Relaxed point defects in SbMo26 (Im-3m)

Each is one defect in a periodic cell, named by the atoms that it adds and removes. Nearby atoms may have rearranged, and its site needn't be the most stable one. Unless it was free, the lattice is the bulk crystal's, which may come from another functional.

Mo in place of one Sb atom (Mo53Sb), relaxed in r2SCAN:
54
Lattice="0 0 -9.4528 0 9.4528 0 9.4528 0 0" pbc="T T T"
Mo 4.726 1.579 -7.874
Mo 1.579 4.726 -7.874
Mo 4.726 4.726 -7.88
Mo 7.874 4.726 -7.874
Mo 4.726 7.874 -7.874
Mo 1.61 1.61 -7.843
Mo 7.843 1.61 -7.843
Mo 1.61 7.843 -7.843
Mo 7.843 7.843 -7.843
Mo 0 0 -6.292
Mo 3.159 0 -6.294
Mo 6.294 0 -6.294
Mo 0 3.159 -6.294
Mo 3.154 3.154 -6.298
Mo 6.298 3.154 -6.298
Mo 0 6.294 -6.294
Mo 3.154 6.298 -6.298
Mo 6.298 6.298 -6.298
Mo 1.579 1.579 -4.726
Mo 4.726 1.573 -4.726
Mo 7.874 1.579 -4.726
Mo 1.573 4.726 -4.726
Mo 4.726 4.726 -4.726
Mo 7.88 4.726 -4.726
Mo 1.579 7.874 -4.726
Mo 4.726 7.88 -4.726
Mo 7.874 7.874 -4.726
Mo 0 0 -3.161
Mo 3.159 0 -3.159
Mo 6.294 0 -3.159
Mo 0 3.159 -3.159
Mo 3.154 3.154 -3.154
Mo 6.298 3.154 -3.154
Mo 0 6.294 -3.159
Mo 3.154 6.298 -3.154
Mo 6.298 6.298 -3.154
Mo 1.61 1.61 -1.61
Mo 4.726 1.579 -1.579
Mo 7.843 1.61 -1.61
Mo 1.579 4.726 -1.579
Mo 4.726 4.726 -1.573
Mo 7.874 4.726 -1.579
Mo 1.61 7.843 -1.61
Mo 7.843 7.843 -1.61
Mo 4.726 7.874 -1.579
Sb 0 0 0
Mo 3.161 0 0
Mo 6.292 0 0
Mo 0 3.161 0
Mo 3.159 3.159 0
Mo 6.294 3.159 0
Mo 0 6.292 0
Mo 3.159 6.294 0
Mo 6.294 6.294 0

One Sb vacancy (Mo52Sb), relaxed in r2SCAN:
53
Lattice="0 0 -9.4528 0 9.4528 0 9.4528 0 0" pbc="T T T"
Mo 3.155 3.155 -9.439
Mo 6.31 6.31 -9.445
Sb 9.303 9.303 -9.303
Mo 1.599 1.599 -7.863
Mo 4.728 1.579 -7.875
Mo 1.579 4.728 -7.875
Mo 4.736 4.736 -7.891
Mo 7.878 4.784 -7.878
Mo 4.784 7.878 -7.878
Mo 7.83 1.637 -7.83
Mo 1.637 7.83 -7.83
Mo 0.003 0.003 -6.291
Mo 3.169 0.003 -6.297
Mo 0.003 3.169 -6.297
Mo 3.15 3.15 -6.302
Mo 6.294 3.161 -6.294
Mo 3.161 6.294 -6.294
Mo 6.315 6.315 -6.315
Mo 9.445 6.31 -6.31
Mo 6.31 9.445 -6.31
Mo 7.878 7.878 -4.784
Mo 1.57 1.57 -4.735
Mo 4.728 1.578 -4.728
Mo 7.875 1.579 -4.728
Mo 1.578 4.728 -4.728
Mo 4.74 4.74 -4.74
Mo 7.891 4.736 -4.736
Mo 1.579 7.875 -4.728
Mo 4.736 7.891 -4.736
Mo 6.297 0.003 -3.169
Mo 6.302 3.15 -3.15
Mo 9.439 3.155 -3.155
Mo 0.003 6.297 -3.169
Mo 3.15 6.302 -3.15
Mo 6.294 6.294 -3.161
Mo 3.155 9.439 -3.155
Mo 0.002 0.002 -3.146
Mo 3.143 3.143 -3.143
Mo 1.583 1.583 -1.583
Mo 4.735 1.57 -1.57
Mo 7.863 1.599 -1.599
Mo 1.57 4.735 -1.57
Mo 4.728 4.728 -1.578
Mo 7.875 4.728 -1.579
Mo 7.83 7.83 -1.637
Mo 1.599 7.863 -1.599
Mo 4.728 7.875 -1.579
Mo 3.146 0.002 -0.002
Mo 6.291 0.003 -0.003
Mo 0.002 3.146 -0.002
Mo 6.297 3.169 -0.003
Mo 0.003 6.291 -0.003
Mo 3.169 6.297 -0.003
